Relaxed crystal structures

La2FeSn4 (Amm2), relaxed in r2SCAN:
{"group": "Amm2", "cell": {"a": 4.614, "b": 4.668, "c": 17.598}, "sites": [["La", "2a", 0, 0, 0], ["La", "2b", 0.5, 0, 0.2095], ["Fe", "2a", 0, 0, 0.7991], ["Sn", "2a", 0, 0, 0.3638], ["Sn", "2a", 0, 0, 0.6527], ["Sn", "2b", 0.5, 0, 0.5463], ["Sn", "2b", 0.5, 0, 0.8619]]}

MnRu4Ga3 (Im-3m), relaxed in r2SCAN:
{"group": "Im-3m", "cell": {"a": 5.991}, "sites": [["Mn", "2a", 0, 0, 0], ["Ga", "6b", 0, 0.5, 0.5], ["Ru", "8c", 0.25, 0.25, 0.25]]}
